Relaxed structures from a DFT study of these cases:
- (cyclopentadienyl)tris(dimethylamido)hafnium adsorbed on a full inhibitor layer of methanesulfonic acid (bound by MeSO3H → CH3SO3* + ½ H2; 6.1 per nm²) on bare W(110)
- the reaction HfCp(NMe2)3 → C11H22HfN3* + H* (by C-H scission; HfCp(NMe2)3 = (cyclopentadienyl)tris(dimethylamido)hafnium) at a full inhibitor layer of methanesulfonic acid (bound by MeSO3H → CH3SO3* + ½ H2; 6.1 per nm²) on bare W(110)
- the reaction HfCp(NMe2)3 → Hf(C5H5)(NMe2)2* + NMe2* (HfCp(NMe2)3 = (cyclopentadienyl)tris(dimethylamido)hafnium) at a full inhibitor layer of methanesulfonic acid (bound by MeSO3H → CH3SO3* + ½ H2; 6.1 per nm²) on bare W(110)
- the reaction [CH3O3S]* + HfCp(NMe2)3 → NMe2* + [CH3O3S]Hf(C5H5)(NMe2)2* (HfCp(NMe2)3 = (cyclopentadienyl)tris(dimethylamido)hafnium) at a full inhibitor layer of methanesulfonic acid (bound by MeSO3H → CH3SO3* + ½ H2; 6.1 per nm²) on bare W(110)
- (cyclopentadienyl)tris(dimethylamido)hafnium adsorbed on a full inhibitor layer of methanesulfonic acid (bound by MeSO3H → CH3SO3* + ½ H2; 6.1 per nm²), less one molecule per cell, on bare W(110)
- the reaction HfCp(NMe2)3 → C11H22HfN3* + H* (by C-H scission; HfCp(NMe2)3 = (cyclopentadienyl)tris(dimethylamido)hafnium) at a full inhibitor layer of methanesulfonic acid (bound by MeSO3H → CH3SO3* + ½ H2; 6.1 per nm²), less one molecule per cell, on bare W(110)
- the reaction [CH3O3S]* + HfCp(NMe2)3 → NMe2* + [CH3O3S]Hf(C5H5)(NMe2)2* (HfCp(NMe2)3 = (cyclopentadienyl)tris(dimethylamido)hafnium) at a full inhibitor layer of methanesulfonic acid (bound by MeSO3H → CH3SO3* + ½ H2; 6.1 per nm²), less one molecule per cell, on bare W(110)
- the reaction HfCp(NMe2)3 → Hf(C5H5)(NMe2)2* + NMe2* (HfCp(NMe2)3 = (cyclopentadienyl)tris(dimethylamido)hafnium) at a full inhibitor layer of methanesulfonic acid (bound by MeSO3H → CH3SO3* + ½ H2; 6.1 per nm²), less one molecule per cell, on bare W(110)

They can include metastable forms and reference structures, such as a clean host or a free molecule. Learned potentials proposed many of the starting structures, and made any amorphous part.

A slab (C20H50HfN3O27S9W84), relaxed in r2SCAN+rVV10 with the first 42 atoms held:
194
Lattice="12.9382 0 0 -5.9863 11.47 0 0 0 32.5" pbc="T T F"
W 3.862 0.273 6
W 11.586 0.819 6
W 6.373 1.365 6
W 1.159 1.912 6
W 8.883 2.458 6
W 3.669 3.004 6
W -1.545 3.55 6
W 6.179 4.096 6
W 0.965 4.643 6
W 8.69 5.189 6
W 3.476 5.735 6
W -1.738 6.281 6
W 5.986 6.827 6
W 0.772 7.374 6
W 8.497 7.92 6
W 3.283 8.466 6
W -1.931 9.012 6
W 5.793 9.558 6
W 0.579 10.104 6
W -4.635 10.651 6
W 3.09 11.197 6
W 0 0 8.235
W 7.724 0.546 8.235
W 2.51 1.092 8.235
W 10.235 1.639 8.235
W 5.021 2.185 8.235
W -0.193 2.731 8.235
W 7.531 3.277 8.235
W 2.317 3.823 8.235
W 10.042 4.37 8.235
W 4.828 4.916 8.235
W -0.386 5.462 8.235
W 7.338 6.008 8.235
W 2.124 6.554 8.235
W -3.09 7.101 8.235
W 4.635 7.647 8.235
W -0.579 8.193 8.235
W 7.145 8.739 8.235
W 1.931 9.285 8.235
W -3.283 9.832 8.235
W 4.441 10.378 8.235
W -0.772 10.924 8.235
W 3.661 2.989 10.445
W 3.469 5.734 10.447
W 3.858 0.275 10.475
W 11.59 0.817 10.466
W 6.372 1.363 10.465
W 1.165 1.91 10.473
W 8.88 2.466 10.459
W -1.549 3.558 10.472
W 6.186 4.089 10.454
W 0.955 4.647 10.467
W 8.7 5.191 10.473
W -1.74 6.288 10.485
W 5.989 6.827 10.456
W 0.762 7.384 10.486
W 8.505 7.92 10.473
W 3.277 8.469 10.461
W -1.924 9.011 10.483
W 5.791 9.559 10.453
W 0.575 10.091 10.476
W -4.624 10.662 10.464
W 3.097 11.186 10.455
W 12.932 0.007 12.645
W 7.722 0.568 12.609
W 10.251 1.597 12.616
W 5.051 2.176 12.64
W -0.197 2.744 12.646
W 2.288 3.822 12.625
W 4.802 4.863 12.593
W 7.302 6.015 12.628
W 2.152 6.589 12.626
W 4.667 7.627 12.628
W 7.149 8.754 12.623
W -3.272 9.89 12.65
W 7.56 3.309 12.671
W 10.053 4.374 12.713
W -0.372 5.445 12.679
W -3.137 7.115 12.678
W 1.934 9.288 12.704
W 4.439 10.325 12.676
W -0.789 10.889 12.661
W 2.516 1.127 12.775
W -0.587 8.192 12.775
O 7.49 0.738 14.694
O 10.508 1.338 14.698
O 2.116 3.999 14.731
O 12.692 0.153 14.812
O 5.393 2.029 14.755
O -0.374 2.587 14.815
O 4.809 4.92 14.757
O 6.961 6.089 14.818
O 2.168 6.427 14.812
O 4.863 7.37 14.789
O 7.325 8.744 14.785
O 2.036 9.483 14.836
O -3.423 9.825 14.843
O 4.373 10.079 14.826
O -0.651 11.072 14.81
O 2.582 1.288 14.886
O 7.671 3.5 14.869
O 10.004 4.155 14.883
O 0.012 5.292 14.855
O -3.521 7.389 14.881
O -0.623 8.11 14.897
S 6.1 0.808 15.198
S 11.895 1.338 15.225
S 1.44 5.212 15.235
S 5.535 6.121 15.195
S -4.208 8.65 15.244
S 8.869 3.679 15.73
S 3.173 9.911 15.702
S 2.612 1.707 16.337
H 8.436 5.907 16.368
H 3.256 7.663 16.387
S -0.577 8.161 16.392
O 3.671 2.648 16.648
O 9.138 2.555 16.583
H -1.005 5.819 16.632
H -2.465 6.792 16.629
O 2.92 11.04 16.551
H -2.241 11.116 16.694
O 1.312 2.121 16.82
C 3.51 8.608 16.844
C 6.245 0.845 16.934
C 8.604 4.977 16.89
C 5.472 6.043 16.944
O 0.768 8.051 16.911
O -1.325 9.285 16.92
C 11.678 1.216 16.962
C 1.554 5.096 16.976
C -1.45 6.738 16.992
C -4.354 8.652 16.998
H 10.762 0.639 17.089
H 7.188 1.351 17.133
H 4.567 8.688 17.088
C 2.973 0.218 17.196
H 2.569 4.752 17.177
H 5.831 5.06 17.231
H 4.434 6.15 17.247
H -3.935 11.119 17.214
H 5.384 1.377 17.328
H 11.544 2.222 17.349
H 0.871 4.309 17.289
H 8.231 7.67 17.304
H 7.845 9.409 17.251
H 0.297 11.28 17.27
H -0.374 0.759 17.382
H 1.328 6.077 17.389
H 6.08 6.834 17.375
H -3.374 8.872 17.419
H 7.775 4.687 17.531
H 9.514 5.002 17.486
H 2.88 8.804 17.706
H -1.409 6.813 18.079
H 3.27 0.488 18.211
H 4.988 3.309 18.335
H 7.546 2.58 18.814
H -0.256 10.001 19.074
H 1.956 11.114 19.075
C 5.567 3.538 19.221
H 2.891 2.891 19.285
C 6.904 3.14 19.478
H 1.739 1.604 19.599
C 2.436 2.303 20.082
C -0.407 10.361 20.1
C 1.748 11.382 20.122
H -1.478 10.518 20.24
N 6.319 0.115 20.364
H 8.31 0.809 20.36
C 5.1 4.24 20.361
H 4.11 4.652 20.49
H 1.825 2.973 20.71
H 2.141 10.566 20.749
C 7.249 3.578 20.776
H -0.089 9.554 20.78
N 3.431 1.598 20.866
Hf 5.459 1.815 21.079
H -3.78 11.374 21.216
H 8.193 3.412 21.275
C 6.135 4.262 21.321
C 2.768 0.67 21.772
H 6.082 4.701 22.306
H 3.491 0.161 22.413
H 2.048 1.19 22.423
H 1.045 11.366 23.025
N 5.709 1.516 23.085
H 4.366 3.074 23.528
C 6.58 0.575 23.75
C 5.065 2.399 24.033
H 7.392 1.078 24.3
H 0.041 11.439 24.486
H 5.788 3.018 24.589
H 4.486 1.832 24.778

A slab (C20H50HfN3O27S9W84), relaxed in r2SCAN+rVV10 with the first 42 atoms held:
194
Lattice="12.9382 0 0 -5.9863 11.47 0 0 0 32.5" pbc="T T F"
W 3.862 0.273 6
W 11.586 0.819 6
W 6.373 1.365 6
W 1.159 1.912 6
W 8.883 2.458 6
W 3.669 3.004 6
W -1.545 3.55 6
W 6.179 4.096 6
W 0.965 4.643 6
W 8.69 5.189 6
W 3.476 5.735 6
W -1.738 6.281 6
W 5.986 6.827 6
W 0.772 7.374 6
W 8.497 7.92 6
W 3.283 8.466 6
W -1.931 9.012 6
W 5.793 9.558 6
W 0.579 10.104 6
W -4.635 10.651 6
W 3.09 11.197 6
W 0 0 8.235
W 7.724 0.546 8.235
W 2.51 1.092 8.235
W 10.235 1.639 8.235
W 5.021 2.185 8.235
W -0.193 2.731 8.235
W 7.531 3.277 8.235
W 2.317 3.823 8.235
W 10.042 4.37 8.235
W 4.828 4.916 8.235
W -0.386 5.462 8.235
W 7.338 6.008 8.235
W 2.124 6.554 8.235
W -3.09 7.101 8.235
W 4.635 7.647 8.235
W -0.579 8.193 8.235
W 7.145 8.739 8.235
W 1.931 9.285 8.235
W -3.283 9.832 8.235
W 4.441 10.378 8.235
W -0.772 10.924 8.235
W 3.661 2.989 10.445
W 3.469 5.735 10.447
W 3.858 0.275 10.475
W 11.59 0.817 10.467
W 6.372 1.363 10.464
W 1.165 1.91 10.472
W 8.88 2.466 10.459
W -1.549 3.559 10.473
W 6.187 4.089 10.454
W 0.954 4.647 10.467
W 8.7 5.191 10.474
W -1.741 6.288 10.487
W 5.989 6.827 10.457
W 0.762 7.384 10.485
W 8.505 7.92 10.473
W 3.277 8.468 10.462
W -1.924 9.012 10.484
W 5.791 9.559 10.454
W 0.575 10.091 10.477
W -4.624 10.663 10.465
W 3.097 11.186 10.455
W 12.932 0.007 12.646
W 7.723 0.57 12.608
W 10.252 1.595 12.617
W 5.051 2.176 12.638
W -0.197 2.745 12.646
W 2.286 3.821 12.625
W 4.802 4.863 12.591
W 7.302 6.015 12.63
W 2.151 6.589 12.626
W 4.667 7.627 12.631
W 7.149 8.752 12.624
W 7.561 3.309 12.669
W 10.053 4.374 12.713
W -0.372 5.445 12.68
W -3.137 7.115 12.68
W 1.934 9.287 12.705
W -3.272 9.892 12.651
W 4.439 10.324 12.675
W -0.788 10.888 12.663
W 2.517 1.127 12.777
W -0.588 8.192 12.776
O 7.494 0.744 14.693
O 10.507 1.34 14.7
O 5.393 2.035 14.75
O 2.112 3.996 14.729
O 12.691 0.152 14.813
O -0.372 2.587 14.818
O 4.805 4.912 14.751
O 6.956 6.084 14.824
O 2.168 6.424 14.813
O 4.86 7.363 14.798
O 7.324 8.745 14.786
O 2.037 9.479 14.836
O -3.423 9.826 14.843
O 4.375 10.075 14.825
O -0.644 11.078 14.813
O 2.584 1.292 14.883
O 7.674 3.5 14.871
O 10.006 4.154 14.886
O 0.01 5.293 14.854
O -3.523 7.39 14.884
O -0.624 8.114 14.902
S 6.104 0.816 15.198
S 11.895 1.338 15.227
S 1.438 5.21 15.234
S 5.53 6.111 15.197
S -4.209 8.652 15.245
S 8.87 3.682 15.733
S 3.174 9.91 15.7
S 2.62 1.704 16.337
H 8.456 5.918 16.358
H 3.248 7.665 16.398
S -0.573 8.159 16.397
O 2.921 11.043 16.544
O 9.136 2.563 16.594
O 3.666 2.66 16.645
H -0.996 5.817 16.646
H -2.459 6.785 16.612
H -2.218 11.119 16.642
O 1.317 2.096 16.829
C 3.511 8.611 16.848
C 6.244 0.872 16.936
C 8.604 4.988 16.885
C 5.456 6.011 16.947
O 0.774 8.04 16.912
O -1.314 9.283 16.934
C 11.677 1.216 16.963
C 1.55 5.087 16.974
C -1.45 6.737 16.992
C -4.352 8.657 17
H 10.755 0.649 17.091
H 7.217 1.316 17.135
H 4.571 8.684 17.083
C 3.015 0.213 17.179
H 2.567 4.746 17.175
H 5.78 5.01 17.218
H 4.421 6.148 17.247
H -3.89 11.111 17.225
H 5.417 1.469 17.31
H 0.87 4.295 17.282
H 8.225 7.678 17.306
H 7.856 9.422 17.255
H 0.221 11.314 17.294
H -0.38 0.749 17.382
H 11.554 2.223 17.352
H 1.32 6.065 17.393
H 6.088 6.774 17.395
H -3.368 8.869 17.418
H 7.761 4.714 17.512
H 9.505 5.004 17.495
H 2.889 8.815 17.713
H -1.427 6.818 18.079
H 3.351 0.472 18.184
H 4.7 3.386 18.504
H 7.31 2.778 18.757
H 2.207 11.278 18.902
H 0.23 9.887 18.995
H 2.711 2.758 19.443
C 5.309 3.543 19.385
H 1.69 1.333 19.499
C 6.68 3.214 19.518
C 7.985 0.107 19.938
C 0.02 10.26 20.006
H 8.429 1.091 20.101
C 2.339 1.979 20.107
H -1.066 10.262 20.127
N 6.563 0.116 20.224
C 4.863 4.047 20.635
H 2.526 10.866 20.595
N 3.418 1.226 20.715
H 0.44 9.531 20.718
H -3.581 10.833 20.693
C 7.072 3.495 20.847
H 1.694 2.445 20.87
H 3.858 4.366 20.867
Hf 5.419 1.602 21.018
H 8.053 3.331 21.272
C 2.866 0.069 21.403
C 5.949 4.014 21.537
H -2.35 11.003 21.962
H 2.083 0.366 22.118
H 5.925 4.312 22.575
H 1.224 11.27 22.883
N 5.585 1.112 22.995
H 3.958 2.353 23.477
C 6.59 0.293 23.633
C 4.732 1.757 23.97
H 7.25 0.883 24.289
H 0.145 10.984 24.262
H 4.219 1.018 24.606
H 5.295 2.425 24.642

A slab (C9H27O27S9W84), relaxed in r2SCAN+rVV10 with the first 42 atoms held:
156
Lattice="12.9382 0 0 -5.9863 11.47 0 0 0 25" pbc="T T F"
W 3.862 0.273 6
W 11.586 0.819 6
W 6.373 1.365 6
W 1.159 1.912 6
W 8.883 2.458 6
W 3.669 3.004 6
W -1.545 3.55 6
W 6.179 4.096 6
W 0.965 4.643 6
W 8.69 5.189 6
W 3.476 5.735 6
W -1.738 6.281 6
W 5.986 6.827 6
W 0.772 7.374 6
W 8.497 7.92 6
W 3.283 8.466 6
W -1.931 9.012 6
W 5.793 9.558 6
W 0.579 10.104 6
W -4.635 10.651 6
W 3.09 11.197 6
W 0 0 8.235
W 7.724 0.546 8.235
W 2.51 1.092 8.235
W 10.235 1.639 8.235
W 5.021 2.185 8.235
W -0.193 2.731 8.235
W 7.531 3.277 8.235
W 2.317 3.823 8.235
W 10.042 4.37 8.235
W 4.828 4.916 8.235
W -0.386 5.462 8.235
W 7.338 6.008 8.235
W 2.124 6.554 8.235
W -3.09 7.101 8.235
W 4.635 7.647 8.235
W -0.579 8.193 8.235
W 7.145 8.739 8.235
W 1.931 9.285 8.235
W -3.283 9.832 8.235
W 4.441 10.378 8.235
W -0.772 10.924 8.235
W 3.678 3.015 10.425
W -4.643 10.636 10.433
W 3.86 0.277 10.455
W 11.58 0.813 10.47
W 6.377 1.37 10.479
W 1.164 1.913 10.454
W 8.881 2.462 10.474
W -1.543 3.556 10.479
W 6.188 4.089 10.462
W 0.961 4.652 10.473
W 8.706 5.186 10.48
W 3.469 5.738 10.457
W -1.737 6.288 10.495
W 5.988 6.827 10.458
W 0.764 7.382 10.491
W 8.506 7.913 10.474
W 3.271 8.473 10.466
W -1.923 9.004 10.476
W 5.785 9.557 10.451
W 0.572 10.095 10.485
W 3.09 11.193 10.469
W 2.512 1.106 12.548
W 10.258 1.588 12.645
W -0.165 2.733 12.637
W 2.314 3.803 12.645
W 4.805 4.863 12.615
W 7.307 6.024 12.636
W 2.159 6.581 12.649
W 4.666 7.631 12.635
W 7.15 8.754 12.63
W -3.287 9.882 12.624
W 6.95 11.46 12.629
W 7.703 0.594 12.66
W 5.021 2.194 12.664
W 7.553 3.307 12.699
W 10.065 4.374 12.725
W -0.353 5.439 12.695
W -3.137 7.121 12.697
W 1.921 9.295 12.713
W 4.437 10.33 12.689
W -0.812 10.901 12.655
W -0.591 8.189 12.797
O 7.351 0.785 14.748
O 10.609 1.347 14.746
O 12.779 0.139 14.807
O 5.205 2.016 14.8
O -0.235 2.572 14.838
O 7.656 3.518 14.848
O 2.149 3.934 14.766
O 4.838 4.955 14.777
O 0.042 5.253 14.845
O 6.979 6.126 14.791
O 2.196 6.369 14.834
O 4.876 7.395 14.761
O 7.338 8.794 14.784
O 2.033 9.527 14.823
O -3.418 9.907 14.79
O 4.381 10.08 14.801
O -0.741 11.06 14.774
O 9.98 4.199 14.872
O -3.509 7.47 14.921
O -0.673 8.131 14.861
S 5.953 0.805 15.244
S 12.001 1.334 15.227
S 5.562 6.161 15.218
S 1.465 5.155 15.264
S -4.191 8.741 15.252
S 8.856 3.679 15.726
S 3.175 9.955 15.692
H -1.229 5.887 16.407
H 3.252 7.708 16.376
S -0.603 8.189 16.374
O 9.161 2.526 16.514
H 8.362 5.876 16.461
O 2.953 11.112 16.501
O 0.753 8.016 16.837
C 3.485 8.657 16.837
C 8.553 4.921 16.932
C 5.531 6.161 16.948
H -2.554 6.955 16.879
O -1.296 9.344 16.891
C 6.001 0.805 16.969
C 11.919 1.274 16.97
C 1.512 5.016 16.996
C -1.494 6.774 16.973
C -4.306 8.897 16.995
H 4.533 8.741 17.116
H 11.317 0.403 17.226
H -4.966 9.744 17.172
H 4.988 0.992 17.33
H 6.651 1.627 17.269
H 11.4 2.171 17.299
H 0.861 4.184 17.26
H 2.532 4.78 17.309
H 5.885 5.19 17.304
H 4.503 6.257 17.283
H 6.138 6.987 17.311
H 0.404 11.306 17.273
H -0.002 1.212 17.352
H 1.179 5.962 17.418
H 8.207 7.983 17.405
H -3.302 9.092 17.371
H 7.729 4.558 17.546
H 9.463 4.943 17.53
H 2.83 8.844 17.681
H -1.211 6.684 18.022
O 3.66 2.483 18.272
O 5.864 3.547 18.406
S 4.489 3.486 18.932
O 3.856 4.805 18.996
H 5.15 1.972 20.623
C 4.667 2.947 20.62
H 3.676 2.881 21.064
H 5.276 3.674 21.154

A slab (C20H50HfN3O27S9W84), relaxed in r2SCAN+rVV10 with the first 42 atoms held:
194
Lattice="12.9382 0 0 -5.9863 11.47 0 0 0 32.5" pbc="T T F"
W 3.862 0.273 6
W 11.586 0.819 6
W 6.373 1.365 6
W 1.159 1.912 6
W 8.883 2.458 6
W 3.669 3.004 6
W -1.545 3.55 6
W 6.179 4.096 6
W 0.965 4.643 6
W 8.69 5.189 6
W 3.476 5.735 6
W -1.738 6.281 6
W 5.986 6.827 6
W 0.772 7.374 6
W 8.497 7.92 6
W 3.283 8.466 6
W -1.931 9.012 6
W 5.793 9.558 6
W 0.579 10.104 6
W -4.635 10.651 6
W 3.09 11.197 6
W 0 0 8.235
W 7.724 0.546 8.235
W 2.51 1.092 8.235
W 10.235 1.639 8.235
W 5.021 2.185 8.235
W -0.193 2.731 8.235
W 7.531 3.277 8.235
W 2.317 3.823 8.235
W 10.042 4.37 8.235
W 4.828 4.916 8.235
W -0.386 5.462 8.235
W 7.338 6.008 8.235
W 2.124 6.554 8.235
W -3.09 7.101 8.235
W 4.635 7.647 8.235
W -0.579 8.193 8.235
W 7.145 8.739 8.235
W 1.931 9.285 8.235
W -3.283 9.832 8.235
W 4.441 10.378 8.235
W -0.772 10.924 8.235
W 3.675 3.015 10.445
W -4.643 10.631 10.431
W 3.858 0.273 10.459
W 11.583 0.813 10.467
W 6.373 1.375 10.476
W 1.163 1.911 10.457
W 8.882 2.466 10.47
W -1.541 3.557 10.478
W 6.189 4.092 10.464
W 0.964 4.651 10.478
W 8.708 5.188 10.481
W 3.468 5.739 10.457
W -1.735 6.287 10.493
W 5.989 6.828 10.457
W 0.764 7.384 10.491
W 8.509 7.912 10.475
W 3.272 8.475 10.468
W -1.921 9.004 10.484
W 5.784 9.557 10.452
W 0.572 10.1 10.484
W 3.092 11.194 10.461
W 7.713 0.588 12.628
W 2.493 1.079 12.553
W 10.263 1.589 12.632
W -0.172 2.733 12.64
W 4.816 4.888 12.603
W 7.314 6.027 12.64
W 2.151 6.59 12.636
W 4.669 7.634 12.639
W 7.149 8.747 12.624
W -3.285 9.89 12.637
W -5.981 11.464 12.632
W 5.053 2.195 12.679
W 7.554 3.314 12.691
W 2.3 3.831 12.681
W 10.075 4.375 12.722
W -0.361 5.445 12.687
W -3.131 7.117 12.702
W 1.929 9.31 12.709
W 4.44 10.33 12.682
W -0.804 10.9 12.661
W -0.592 8.196 12.782
H 3.294 2.374 13.617
O 7.466 0.768 14.722
O 10.585 1.343 14.746
O 12.766 0.142 14.833
O 4.828 4.93 14.776
O 6.976 6.109 14.81
O 2.143 6.467 14.842
O 4.87 7.374 14.79
O 7.314 8.771 14.772
O -3.456 9.902 14.826
O 4.419 10.053 14.812
O -0.66 11.062 14.806
O 5.335 2.016 14.907
O -0.251 2.576 14.867
O 7.679 3.529 14.872
O 2.107 4.027 14.876
O 10.016 4.168 14.879
O -0.016 5.316 14.873
O -3.515 7.464 14.931
O -0.66 8.202 14.926
O 2.063 9.527 14.852
S 6.083 0.78 15.242
S 11.975 1.336 15.228
S 5.557 6.136 15.213
S 1.404 5.267 15.275
S -4.224 8.721 15.261
S 8.881 3.698 15.739
S 3.222 9.922 15.704
H 2.798 1.62 16.026
H 8.428 5.92 16.424
H 3.255 7.671 16.383
S -0.668 8.336 16.416
H -1.224 6.014 16.488
O 3.035 11.07 16.545
O 9.155 2.554 16.562
H 4.067 3.245 16.75
C 3.511 8.612 16.848
C 8.63 4.979 16.914
C 5.513 6.076 16.95
H -2.576 7.046 16.944
O -1.442 9.469 16.886
C 6.288 0.69 16.964
C 2.729 1.19 17.027
C 11.859 1.277 16.972
C 1.426 5.264 17.027
C -1.512 6.901 17.045
O 0.671 8.267 16.974
C -4.408 8.848 17.003
H 4.56 8.664 17.13
H 7.804 9.647 17.143
H 0.886 11.26 17.137
H 2.216 0.242 17.158
H 11.281 0.388 17.222
H 6.866 1.565 17.262
H 11.309 2.16 17.289
H 2.456 5.1 17.331
H 5.893 5.104 17.253
H 4.487 6.191 17.282
H 5.318 0.618 17.442
H -0.066 1.243 17.368
H 0.788 4.448 17.364
H 1.077 6.241 17.36
H 6.13 6.859 17.384
H 8.141 7.918 17.419
H -3.437 9.107 17.424
H 9.565 5.018 17.47
H 7.85 4.669 17.606
H 2.863 8.815 17.694
C 4.042 2.992 17.812
N 3.278 1.761 18.046
H -1.239 6.829 18.099
H 5.06 2.868 18.19
H 3.613 3.806 18.398
H 0.3 10.24 19.032
H 7.251 10.458 19.072
H 0.663 0.68 19.427
O 7.36 6.712 19.364
H -1.367 9.894 19.399
O 6.688 4.363 19.553
H 7.292 0.789 19.662
C -0.468 10.364 19.801
C -5.238 11.127 19.816
O 5.044 6.123 19.912
S 6.453 5.747 19.993
H -4.167 8.679 19.95
N 5.295 0.31 20.097
Hf 3.378 0.901 20.108
H 1.92 3.736 20.068
N -3.851 10.773 20.074
C 6.541 0.974 20.44
H 6.412 2.053 20.517
H 4.542 3.825 20.63
C -3.765 9.434 20.636
H -0.143 9.818 20.697
H 7.082 11.065 20.724
C 2.432 3.117 20.791
H -2.733 9.176 20.872
C 3.816 3.177 21.103
H 6.951 0.586 21.383
H 0.783 1.88 21.643
C 1.826 2.157 21.636
H -4.353 9.365 21.563
C 6.868 5.77 21.727
H 7.911 5.478 21.838
C 4.063 2.23 22.118
H 6.711 6.779 22.103
H 6.218 5.07 22.25
C 2.837 1.59 22.442
H 5.022 2.014 22.563
H 2.699 0.811 23.178

A slab (C20H50HfN3O27S9W84), relaxed in r2SCAN+rVV10 with the first 42 atoms held:
194
Lattice="12.9382 0 0 -5.9863 11.47 0 0 0 32.5" pbc="T T F"
W 3.862 0.273 6
W 11.586 0.819 6
W 6.373 1.365 6
W 1.159 1.912 6
W 8.883 2.458 6
W 3.669 3.004 6
W -1.545 3.55 6
W 6.179 4.096 6
W 0.965 4.643 6
W 8.69 5.189 6
W 3.476 5.735 6
W -1.738 6.281 6
W 5.986 6.827 6
W 0.772 7.374 6
W 8.497 7.92 6
W 3.283 8.466 6
W -1.931 9.012 6
W 5.793 9.558 6
W 0.579 10.104 6
W -4.635 10.651 6
W 3.09 11.197 6
W 0 0 8.235
W 7.724 0.546 8.235
W 2.51 1.092 8.235
W 10.235 1.639 8.235
W 5.021 2.185 8.235
W -0.193 2.731 8.235
W 7.531 3.277 8.235
W 2.317 3.823 8.235
W 10.042 4.37 8.235
W 4.828 4.916 8.235
W -0.386 5.462 8.235
W 7.338 6.008 8.235
W 2.124 6.554 8.235
W -3.09 7.101 8.235
W 4.635 7.647 8.235
W -0.579 8.193 8.235
W 7.145 8.739 8.235
W 1.931 9.285 8.235
W -3.283 9.832 8.235
W 4.441 10.378 8.235
W -0.772 10.924 8.235
W 3.675 3.015 10.443
W -4.643 10.632 10.432
W 3.858 0.273 10.46
W 11.583 0.814 10.47
W 6.374 1.374 10.477
W 1.164 1.91 10.457
W 8.882 2.466 10.471
W -1.539 3.556 10.478
W 6.19 4.093 10.463
W 0.964 4.65 10.478
W 8.708 5.187 10.483
W 3.469 5.741 10.457
W -1.735 6.286 10.493
W 5.989 6.828 10.457
W 0.764 7.385 10.491
W 8.507 7.911 10.474
W 3.271 8.475 10.47
W -1.922 9.004 10.485
W 5.783 9.557 10.453
W 0.571 10.1 10.485
W 3.092 11.195 10.463
W 7.712 0.586 12.631
W 2.492 1.077 12.551
W 10.263 1.593 12.634
W -0.17 2.731 12.641
W 4.819 4.89 12.601
W 7.312 6.027 12.641
W 2.151 6.591 12.636
W 4.668 7.635 12.642
W 7.147 8.747 12.622
W -3.284 9.888 12.636
W -5.98 11.464 12.633
W 5.053 2.198 12.674
W 7.556 3.314 12.692
W 2.302 3.831 12.675
W 10.074 4.372 12.722
W -0.36 5.444 12.687
W -3.131 7.116 12.695
W 1.926 9.31 12.709
W 4.44 10.332 12.682
W -0.804 10.9 12.664
W -0.591 8.196 12.781
H 3.298 2.375 13.608
O 7.462 0.775 14.733
O 10.587 1.346 14.748
O 12.765 0.141 14.844
O 4.823 4.925 14.77
O 6.97 6.104 14.817
O 2.153 6.463 14.839
O 4.866 7.369 14.797
O 7.314 8.768 14.774
O -3.449 9.887 14.834
O 4.412 10.058 14.814
O -0.665 11.07 14.81
O 5.33 2.025 14.897
O -0.246 2.575 14.874
O 7.68 3.525 14.874
O 2.114 4.023 14.865
O 10.011 4.183 14.883
O -0.007 5.315 14.872
O -3.519 7.447 14.916
O -0.673 8.212 14.937
O 2.058 9.524 14.853
S 6.079 0.791 15.241
S 11.976 1.337 15.231
S 5.55 6.128 15.216
S 1.414 5.262 15.267
S -4.223 8.704 15.25
S 8.881 3.699 15.742
S 3.216 9.923 15.705
H 2.984 1.446 15.845
H 8.407 5.911 16.434
H 3.257 7.671 16.387
S -0.654 8.319 16.428
H -1.164 5.991 16.524
O 3.022 11.07 16.546
O 9.168 2.555 16.559
H 2.005 0.135 16.747
C 2.616 1.03 16.787
C 3.515 8.613 16.848
H 4.016 3.061 16.899
C 8.614 4.971 16.926
H -2.562 6.996 16.865
O -1.416 9.451 16.931
C 6.233 0.714 16.97
C 11.842 1.279 16.977
C 1.436 5.239 17.018
C 5.502 6.043 16.954
C -1.504 6.882 17.042
O 0.688 8.23 16.968
C -4.391 8.801 16.994
H 4.567 8.668 17.119
H 11.217 0.418 17.214
H 5.868 5.058 17.239
H 7.853 9.619 17.18
H 0.863 11.313 17.18
H 6.727 1.626 17.309
H 11.328 2.186 17.29
H 0.776 4.428 17.326
H 2.46 5.045 17.327
H 4.474 6.16 17.285
H 5.236 0.585 17.374
H -0.092 1.199 17.391
H 1.099 6.214 17.37
H 6.124 6.808 17.408
H 8.129 7.867 17.37
H -3.409 9.009 17.414
H 9.547 5.013 17.485
H 7.828 4.644 17.607
H 2.872 8.816 17.699
N 2.904 1.568 17.916
C 3.795 2.737 17.92
H -1.294 6.841 18.112
H 4.723 2.498 18.442
H 3.354 3.545 18.502
H 6.706 9.457 19.137
H -1.755 10.646 19.084
H 1.273 3.761 19.325
O 6.526 3.868 19.273
H 6.462 11.191 19.394
H -0.205 11.396 19.444
O 6.749 6.28 19.617
H -4.232 8.386 19.733
C 6.948 10.301 19.795
H -0.607 1.944 19.937
N -4.547 10.475 19.91
C -1.124 11.021 19.906
Hf 2.358 0.826 19.978
S 6.08 5.046 20.03
O 4.62 5.154 20.085
C 1.293 3.09 20.169
C -3.972 9.222 20.392
C 0.3 2.133 20.493
H -2.888 9.281 20.47
H -0.86 10.157 20.529
N 4.21 0.602 20.682
H 6.495 10.069 20.769
H 5.967 1.676 21.073
H 3.198 3.657 21.148
C 2.302 3.046 21.156
H -4.374 8.97 21.383
C 5.133 1.209 21.613
C 0.697 1.484 21.684
H 7.703 4.681 21.71
C 6.618 4.778 21.711
C 1.936 2.044 22.088
H 6.158 3.87 22.096
H 0.159 0.695 22.188
H 4.636 1.98 22.199
H 5.548 0.461 22.301
H 6.314 5.638 22.305
H 2.499 1.747 22.96
